Relaxed structures: R-3m BaSiF6(10-10) on Fm-3m NaF(100)

1 cell of BaSiF6(10-10) on 5 of NaF(100), with [1-210] along [01-3]; the film is strained by +3.6% and +0.8% in the plane and −0.8% along its normal. The learned potential PET-MAD placed the film on the substrate, for up to three pairs of terminations. DFT then relaxed up to 6 Å on each side of the interface, with the rest of the substrate held and the rest of the film rigid, and the same atoms of each slab alone.

The interface (9 Ba, 94 F, 40 Na and 9 Si atoms), relaxed in r2SCAN+rVV10:
152
Lattice="3.2144 6.4288 0 -6.4288 3.2144 0 0 0 50.4" pbc="T T F"
F -6.427 3.213 6.728
F -3.212 3.213 6.728
F 0.002 3.213 6.728
F -3.212 6.427 6.728
F 0.002 6.427 6.728
Na -1.607 1.605 6.764
Na -4.821 4.819 6.764
Na -1.607 4.819 6.764
Na 1.608 4.819 6.764
Na -1.607 8.033 6.764
F -1.6 1.611 9.044
Na -6.423 3.217 9.038
Na -3.209 3.217 9.038
Na 0.006 3.217 9.038
F -4.814 4.825 9.044
F -1.6 4.825 9.044
F 1.615 4.825 9.044
Na -3.209 6.432 9.038
Na 0.006 6.432 9.038
F -1.6 8.04 9.044
F 0 0 11.332
Na -1.607 1.607 11.332
F -3.214 3.214 11.332
F 0 3.214 11.332
Na -4.822 4.822 11.332
Na -1.607 4.822 11.332
Na 1.607 4.822 11.332
F -3.214 6.429 11.332
F 0 6.429 11.332
Na -1.607 8.036 11.332
Na 0 0 13.605
F -1.607 1.607 13.605
Na -3.214 3.214 13.605
Na 0 3.214 13.605
F -4.822 4.822 13.605
F -1.607 4.822 13.605
F 1.607 4.822 13.605
Na -3.214 6.429 13.605
Na 0 6.429 13.605
F -1.607 8.036 13.605
F 0 0 15.878
Na -1.607 1.607 15.878
F -3.214 3.214 15.878
F 0 3.214 15.878
Na -4.822 4.822 15.878
Na -1.607 4.822 15.878
Na 1.607 4.822 15.878
F -3.214 6.429 15.878
F 0 6.429 15.878
Na -1.607 8.036 15.878
F -1.602 4.824 18.144
F -1.603 1.609 18.175
Na -6.426 3.214 18.186
Na -3.216 3.213 18.17
Na 0.005 3.207 18.169
F -4.822 4.817 18.177
F 1.604 4.826 18.158
Na -3.219 6.43 18.165
Na 0.004 6.439 18.171
F -1.608 8.034 18.174
F -3.217 3.225 20.449
Na -1.597 4.825 20.386
Na 1.593 4.826 20.423
F -3.241 6.457 20.442
Na -1.614 1.617 20.486
F 0.034 3.212 20.466
Na -4.826 4.804 20.5
F 0.028 6.418 20.475
F 3.192 6.404 20.504
Na -1.581 8.036 20.481
F -1.547 4.806 22.532
F -1.616 1.564 22.735
Na -3.128 6.388 22.681
F -1.615 8.101 22.729
Na 0.005 0.016 22.816
Na -3.174 3.248 22.81
Na -0.082 3.2 22.788
F -4.845 4.865 22.816
Na -0.048 6.456 22.929
F 1.672 4.699 23.385
F -2.641 5.888 24.751
F -1.097 4.005 25.246
F -0.246 6.189 25.209
Ba 1.653 3.992 25.942
Si -1.552 5.46 25.968
F -1.804 1.593 26.661
F -2.864 4.706 26.739
F -1.955 6.954 26.711
F 0.576 1.796 27.113
F 2.793 6.085 27.135
F -0.542 5.081 27.305
Si -0.788 1.146 27.899
Ba -3.983 2.655 28.022
F -1.107 2.629 28.672
F 1.087 6.889 28.702
F -4.409 6.967 28.66
F 0.218 0.671 29.191
F -3.182 4.983 29.366
F -2.077 7.089 29.375
Ba -0.311 4.885 30.024
Si -3.527 6.497 30.033
F -3.89 2.679 30.701
F -4.975 5.915 30.712
F -3.863 8.02 30.709
F -1.549 2.799 31.385
F -2.638 6.037 31.403
F 0.562 7.124 31.391
Ba 0.218 0.61 32.072
Si -2.994 2.214 32.07
F -0.14 4.822 32.742
F -3.328 3.734 32.75
F -1.224 8.058 32.753
F -2.103 1.751 33.444
F 1.098 2.838 33.432
F 2.202 4.942 33.426
Si 0.756 4.357 34.111
Ba -2.461 5.967 34.114
F -6.033 3.751 34.784
F -0.689 3.772 34.794
F 0.423 5.877 34.792
F -3.692 3.871 35.467
F 1.648 3.894 35.485
F -1.581 8.195 35.473
Ba -1.925 1.681 36.155
Si -5.137 3.286 36.152
F -5.471 4.806 36.833
F -2.283 5.894 36.825
F -3.367 9.13 36.835
F -4.245 2.823 37.527
F -1.045 3.91 37.514
F 0.059 6.014 37.508
Ba 1.85 3.82 38.21
Si -1.383 5.427 38.191
F -2.815 4.83 38.881
F -1.723 6.936 38.878
F -1.924 1.665 39.017
F 0.43 1.848 39.519
F 2.588 6.121 39.534
F -0.473 4.96 39.561
Si -0.923 1.181 40.306
Ba -4.193 2.821 40.261
F -4.287 6.88 40.905
F -1.279 2.673 41.071
F 0.896 6.985 41.081
F 0.061 0.707 41.554
F -3.062 4.912 41.641
F -1.969 7.066 41.624
Ba -0.151 4.809 42.173
Si -3.414 6.451 42.358
F -4.856 5.875 42.988
F -3.79 7.959 42.971
F -2.461 5.975 43.652

The strained slab of R-3m BaSiF6(10-10) alone (9 Ba, 54 F and 9 Si atoms), relaxed in r2SCAN+rVV10:
72
Lattice="3.2144 6.4288 0 -6.4288 3.2144 0 0 0 33.6" pbc="T T F"
F -2.459 5.947 7.292
F -1.099 3.977 7.965
F -0.067 6.074 7.956
Si -1.499 5.479 8.579
Ba 1.66 3.905 8.741
F -2.931 4.844 9.314
F -1.866 7.009 9.305
F -1.763 1.587 9.374
F 0.616 1.73 9.842
F 2.78 6.043 9.85
F -0.621 5.054 10.029
Si -0.778 1.106 10.617
Ba -3.942 2.677 10.657
F -1.068 2.593 11.391
F 1.082 6.872 11.405
F -4.433 6.962 11.351
F 0.221 0.616 11.905
F -3.189 4.984 12.042
F -2.094 7.089 12.04
Ba -0.329 4.89 12.708
Si -3.529 6.495 12.722
F -3.89 2.673 13.388
F -4.975 5.909 13.399
F -3.863 8.014 13.396
F -1.549 2.793 14.071
F -2.638 6.03 14.09
F 0.562 7.118 14.078
Ba 0.218 0.603 14.759
Si -2.994 2.208 14.756
F -3.328 3.728 15.437
F -0.14 4.816 15.429
F -1.225 8.052 15.44
F -2.103 1.745 16.131
F 1.097 2.832 16.119
F 2.201 4.936 16.113
Si 0.756 4.351 16.798
Ba -2.461 5.96 16.8
F -6.033 3.744 17.47
F -0.689 3.766 17.481
F 0.422 5.871 17.479
F -3.692 3.864 18.154
F 1.647 3.888 18.172
F -1.581 8.189 18.16
Ba -1.925 1.675 18.841
Si -5.137 3.279 18.839
F -5.471 4.799 19.52
F -2.283 5.887 19.512
F -3.368 9.123 19.522
F -4.246 2.816 20.213
F -1.046 3.903 20.201
F 0.058 6.007 20.195
Ba 1.85 3.813 20.897
Si -1.383 5.42 20.878
F -2.815 4.824 21.568
F -1.723 6.929 21.565
F -1.924 1.658 21.704
F 0.43 1.841 22.206
F -0.473 4.953 22.248
F 2.588 6.115 22.221
Ba -4.194 2.815 22.948
Si -0.923 1.174 22.993
F -4.287 6.873 23.592
F -1.279 2.666 23.758
F 0.896 6.979 23.768
F 0.061 0.701 24.241
F -3.063 4.906 24.328
F -1.97 7.059 24.311
Ba -0.151 4.803 24.86
Si -3.414 6.444 25.045
F -4.856 5.869 25.675
F -3.79 7.952 25.658
F -2.461 5.968 26.339
